Relaxed structures: Fm-3m CaF2(110) on Pmc21 ScAlN2(010) [wurtzite (10-10)]

3 cells of CaF2(110) on 4 of ScAlN2(010), with [1-1-2] along [100]; the film is strained by +5.0% and −0.1% in the plane and −2.2% along its normal. The learned potential PET-MAD placed the film on the substrate, for up to three pairs of terminations. DFT then relaxed up to 6 Å on each side of the interface, with the rest of the substrate held and the rest of the film rigid, and the same atoms of each slab alone.

The interface (32 Al, 30 Ca, 60 F, 64 N and 32 Sc atoms), relaxed in r2SCAN+rVV10:
218
Lattice="6.6435 0 0 0 9.8678 0 0 0 56" pbc="T T F"
N 3.315 2.862 7.622
N 6.637 2.862 7.622
Sc 3.316 4.903 7.597
Sc 6.638 4.903 7.597
N 3.315 7.796 7.622
N 6.637 7.796 7.622
Sc 3.316 9.837 7.597
Sc 6.638 9.837 7.597
Al 1.654 2.433 8.459
Al 4.976 2.433 8.459
Al 1.654 7.367 8.459
Al 4.976 7.367 8.459
N 1.654 0.511 8.604
N 4.976 0.511 8.604
N 1.654 5.445 8.604
N 4.976 5.445 8.604
N 1.655 2.97 10.273
N 4.977 2.97 10.273
N 1.655 7.904 10.273
N 4.977 7.904 10.273
Al 1.656 4.844 10.393
Al 4.978 4.844 10.393
Al 1.656 9.778 10.393
Al 4.978 9.778 10.393
N 3.317 0.309 11.298
N 6.639 0.309 11.298
Sc 3.318 2.473 11.345
Sc 6.64 2.473 11.345
N 3.317 5.243 11.298
N 6.639 5.243 11.298
Sc 3.318 7.407 11.345
Sc 6.64 7.407 11.345
Sc 0 0.003 13.415
Sc 3.322 0.003 13.415
Sc 0 4.937 13.415
Sc 3.322 4.937 13.415
N 0 2.775 13.462
N 3.322 2.775 13.462
N 0 7.709 13.462
N 3.322 7.709 13.462
Al 1.661 2.375 14.389
Al 4.983 2.375 14.389
Al 1.661 7.309 14.389
Al 4.983 7.309 14.389
N 1.661 0.497 14.508
N 4.983 0.497 14.508
N 1.661 5.431 14.508
N 4.983 5.431 14.508
N 1.661 2.964 16.161
N 4.983 2.964 16.161
N 1.661 7.898 16.161
N 4.983 7.898 16.161
Al 1.661 4.842 16.28
Al 4.983 4.842 16.28
Al 1.661 9.776 16.28
Al 4.983 9.776 16.28
N 0 0.308 17.207
N 3.322 0.308 17.207
N 0 5.242 17.207
N 3.322 5.242 17.207
Sc 0 2.47 17.255
Sc 3.322 2.47 17.255
Sc 0 7.404 17.255
Sc 3.322 7.404 17.255
Sc 0 0.003 19.33
Sc 3.322 0.003 19.33
Sc 0 4.937 19.33
Sc 3.322 4.937 19.33
N 0 2.775 19.378
N 3.322 2.775 19.378
N 0 7.709 19.378
N 3.322 7.709 19.378
Al 1.661 2.375 20.305
Al 4.983 2.375 20.305
Al 1.661 7.309 20.305
Al 4.983 7.309 20.305
N 1.661 0.497 20.424
N 4.983 0.497 20.424
N 1.661 5.431 20.424
N 4.983 5.431 20.424
N 1.661 2.964 22.076
N 4.983 2.964 22.076
N 1.661 7.898 22.076
N 4.983 7.898 22.076
Al 1.661 4.842 22.195
Al 4.983 4.842 22.195
Al 1.661 9.776 22.195
Al 4.983 9.776 22.195
N 0 0.308 23.122
N 3.322 0.308 23.122
N 0 5.242 23.122
N 3.322 5.242 23.122
Sc 0 2.47 23.17
Sc 3.322 2.47 23.17
Sc 0 7.404 23.17
Sc 3.322 7.404 23.17
Sc 3.321 0.003 25.244
Sc 3.321 4.939 25.232
Sc 0.023 9.858 25.224
N 0.022 2.796 25.302
N 3.321 2.78 25.281
Sc 0.018 4.946 25.252
N 0.018 7.695 25.278
N 3.322 7.715 25.299
Al 1.681 2.382 26.236
Al 4.987 2.372 26.17
Al 1.665 7.3 26.229
Al 4.996 7.305 26.196
N 1.659 0.509 26.324
N 5.008 0.498 26.273
N 4.98 5.429 26.298
N 1.683 5.417 26.354
N 4.92 2.958 27.946
N 1.589 7.916 28.006
N 5.068 7.9 27.97
N 1.75 2.939 28.07
Al 4.914 4.869 28.083
Al 1.597 9.825 28.12
Al 5.066 9.799 28.055
Al 1.756 4.856 28.159
N 3.362 0.23 28.913
N 6.628 5.074 28.942
N 6.626 0.471 29.007
Sc 6.593 2.637 29.018
N 3.362 5.478 29.018
Sc 6.637 7.126 29.023
Sc 3.33 7.694 29.011
Sc 3.399 2.271 29.063
F 6.27 7.413 31.041
F 3.714 3.048 31.078
F 3.435 7.838 31.11
F 6.243 2.339 31.211
Ca 6.25 9.693 31.211
Ca 3.833 5.579 31.273
F 1.6 0.512 31.827
F 1.801 4.93 31.81
Ca 1.675 2.733 31.892
F 4.986 0.286 33.062
F 5.082 5.068 33.115
Ca 2.821 9.106 33.212
Ca 5.044 2.673 33.324
Ca 0.627 6.058 33.315
F 0.599 8.383 33.33
F 2.836 6.794 33.415
F 2.925 1.982 33.529
F 0.503 3.481 33.588
F 1.738 0.203 35.179
F 6.11 1.744 35.194
F 4.009 3.588 35.224
F 1.743 5.131 35.224
Ca 3.947 5.957 35.194
F 6.13 6.768 35.192
F 3.991 8.463 35.16
Ca 6.173 9.251 35.166
Ca 1.737 2.665 35.309
F 5.056 0.222 37.083
F 2.86 1.834 37.084
Ca 5.064 2.672 37.084
F 0.626 3.511 37.083
F 5.074 5.123 37.084
Ca 0.635 5.961 37.084
F 2.841 6.8 37.083
F 0.645 8.412 37.084
Ca 2.849 9.25 37.084
F 1.734 0.222 38.958
F 6.181 1.834 38.959
Ca 1.742 2.672 38.959
F 3.948 3.511 38.958
F 1.752 5.123 38.959
Ca 3.957 5.961 38.959
F 6.163 6.8 38.958
F 3.967 8.412 38.959
Ca 6.171 9.25 38.959
F 5.056 0.222 40.834
F 2.86 1.834 40.835
Ca 5.064 2.672 40.835
F 0.626 3.511 40.834
F 5.074 5.123 40.835
Ca 0.635 5.961 40.835
F 2.841 6.8 40.834
F 0.645 8.412 40.835
Ca 2.849 9.25 40.835
F 1.734 0.222 42.709
F 6.181 1.834 42.71
Ca 1.742 2.672 42.711
F 3.948 3.511 42.709
F 1.752 5.123 42.71
Ca 3.957 5.961 42.711
F 6.163 6.8 42.709
F 3.967 8.412 42.71
Ca 6.171 9.25 42.711
F 5.063 0.22 44.598
F 2.861 1.833 44.597
Ca 5.066 2.672 44.556
F 0.634 3.509 44.598
F 5.075 5.123 44.597
Ca 0.637 5.962 44.556
F 2.848 6.798 44.598
F 0.646 8.412 44.597
Ca 2.851 9.251 44.556
F 1.728 0.224 46.438
F 6.19 1.831 46.437
F 3.943 3.513 46.438
F 1.761 5.12 46.437
F 6.157 6.802 46.438
F 3.976 8.409 46.437
Ca 1.744 2.669 46.547
Ca 3.959 5.959 46.547
Ca 6.173 9.248 46.547
Ca 5.068 2.67 48.17
Ca 0.639 5.959 48.17
Ca 2.854 9.249 48.17
F 5.006 0.278 48.347
F 2.922 1.774 48.347
F 0.577 3.567 48.347
F 5.137 5.064 48.347
F 2.792 6.856 48.347
F 0.708 8.353 48.347

The strained slab of Fm-3m CaF2(110) alone (30 Ca and 60 F atoms), relaxed in r2SCAN+rVV10:
90
Lattice="6.6435 0 0 0 9.8678 0 0 0 30.24" pbc="T T F"
F 1.712 0.3 6.689
F 6.268 1.799 6.689
F 3.928 3.588 6.687
F 1.837 5.09 6.689
F 6.142 6.878 6.688
F 4.051 8.378 6.689
Ca 1.775 2.695 6.846
Ca 3.989 5.984 6.846
Ca 6.203 9.272 6.846
Ca 5.096 2.695 8.479
Ca 0.666 5.984 8.48
Ca 2.881 9.273 8.479
F 5.08 0.246 8.581
F 2.897 1.855 8.582
F 0.651 3.535 8.582
F 5.111 5.144 8.582
F 2.865 6.825 8.582
F 0.682 8.433 8.583
F 1.766 0.247 10.426
F 6.207 1.855 10.426
F 3.981 3.536 10.425
F 1.778 5.144 10.426
F 6.195 6.825 10.426
F 3.992 8.434 10.426
Ca 1.772 2.695 10.461
Ca 3.986 5.984 10.461
Ca 6.201 9.274 10.461
F 5.083 0.245 12.307
F 2.888 1.857 12.308
Ca 5.092 2.695 12.308
F 0.654 3.534 12.307
F 5.102 5.147 12.308
Ca 0.663 5.984 12.308
F 2.869 6.824 12.307
F 0.673 8.436 12.308
Ca 2.877 9.274 12.308
F 1.762 0.245 14.182
F 6.21 1.857 14.183
Ca 1.77 2.695 14.184
F 3.976 3.534 14.182
F 1.78 5.147 14.183
Ca 3.985 5.984 14.184
F 6.191 6.824 14.182
F 3.995 8.436 14.183
Ca 6.199 9.274 14.184
F 5.083 0.245 16.058
F 2.888 1.857 16.059
Ca 5.092 2.695 16.059
F 0.654 3.534 16.058
F 5.102 5.147 16.059
Ca 0.663 5.984 16.059
F 2.869 6.824 16.058
F 0.673 8.436 16.059
Ca 2.877 9.274 16.059
F 1.762 0.245 17.933
F 6.21 1.857 17.934
Ca 1.77 2.695 17.935
F 3.976 3.534 17.933
F 1.78 5.147 17.934
Ca 3.985 5.984 17.935
F 6.191 6.824 17.933
F 3.995 8.436 17.934
Ca 6.199 9.274 17.935
F 5.091 0.243 19.822
F 2.889 1.857 19.821
Ca 5.094 2.696 19.78
F 0.662 3.532 19.822
F 5.103 5.146 19.821
Ca 0.665 5.985 19.78
F 2.876 6.822 19.822
F 0.674 8.435 19.821
Ca 2.879 9.274 19.78
F 1.756 0.247 21.662
F 6.218 1.854 21.661
F 3.971 3.537 21.662
F 1.789 5.143 21.661
F 6.185 6.826 21.662
F 4.004 8.433 21.661
Ca 1.772 2.693 21.771
Ca 3.987 5.982 21.771
Ca 6.201 9.271 21.771
Ca 5.096 2.694 23.394
Ca 0.667 5.983 23.394
Ca 2.882 9.272 23.394
F 5.034 0.301 23.571
F 2.95 1.798 23.571
F 0.605 3.591 23.571
F 5.165 5.087 23.571
F 2.82 6.88 23.571
F 0.736 8.377 23.571
